Relaxed point defects in CdSnS2 (Pnma)

Each is one defect in a periodic cell, named by the atoms that it adds and removes. Nearby atoms may have rearranged, and its site needn't be the most stable one. Unless it was free, the lattice is the bulk crystal's, which may come from another functional.

One Cd vacancy (Cd15S32Sn16), relaxed in r2SCAN:
63
Lattice="6.2974 -8.1633 0 6.2974 8.1633 0 12.5948 0 15.9051" pbc="T T T"
Sn 7.674 -2.875 0.909
Sn 7.625 1.174 1.044
Sn 7.624 5.258 1.059
S 10.187 -2.929 1.254
Sn 7.845 -6.936 1.353
S 3.882 -2.797 1.376
S 10.177 1.011 1.391
S 3.912 1.538 2.57
S 6.91 -4.95 2.653
S 7.221 -0.934 2.727
S 7.511 3.203 2.671
Cd 10.523 3.192 2.672
Cd 10.787 -1.034 2.817
S 13.393 -0.905 2.794
Cd 4.656 -0.935 2.861
S 10.188 -5.712 4.459
Cd 13.944 2.981 5.036
Cd 7.754 -1.079 5.217
Cd 13.976 -1.02 5.238
Cd 7.637 3.02 5.161
S 10.341 -0.993 5.338
S 10.281 3.069 5.256
S 10.283 6.985 5.311
S 13.332 -3.086 6.548
S 6.95 0.981 6.461
S 13.376 4.998 6.482
S 13.301 1.039 6.559
Sn 16.995 0.98 6.649
Sn 10.749 1.102 6.93
Sn 10.848 4.995 7.014
Sn 10.926 -2.822 7.254
Sn 14.455 3.003 8.903
Sn 14.432 -5.125 8.975
Sn 14.492 -1.092 8.959
Sn 8.14 -1.041 8.978
S 11.885 -1.166 9.332
S 18.207 -1.047 9.341
S 11.916 -5.085 9.42
S 11.93 3.044 9.379
S 14.923 -7.175 10.638
S 14.873 0.949 10.619
S 14.923 5.084 10.634
S 14.922 -3.091 10.675
Cd 17.523 -3.069 10.716
Cd 11.209 0.999 10.681
Cd 17.473 0.992 10.655
Cd 11.204 -3.149 10.878
S 11.742 1.045 13.145
Cd 14.298 1.046 13.137
S 18.079 1.069 13.111
Cd 20.659 1.087 13.129
Cd 14.379 5.131 13.113
Cd 14.367 -3.027 13.185
S 18.083 -3.018 13.191
S 18.077 5.086 13.323
S 15.107 -0.967 14.409
S 21.293 -0.979 14.439
S 15.059 3.09 14.428
S 21.38 3.09 14.49
Sn 17.63 -5.144 14.82
Sn 17.621 -0.979 14.799
Sn 17.571 3.063 14.906
Sn 23.74 -1.091 15.186
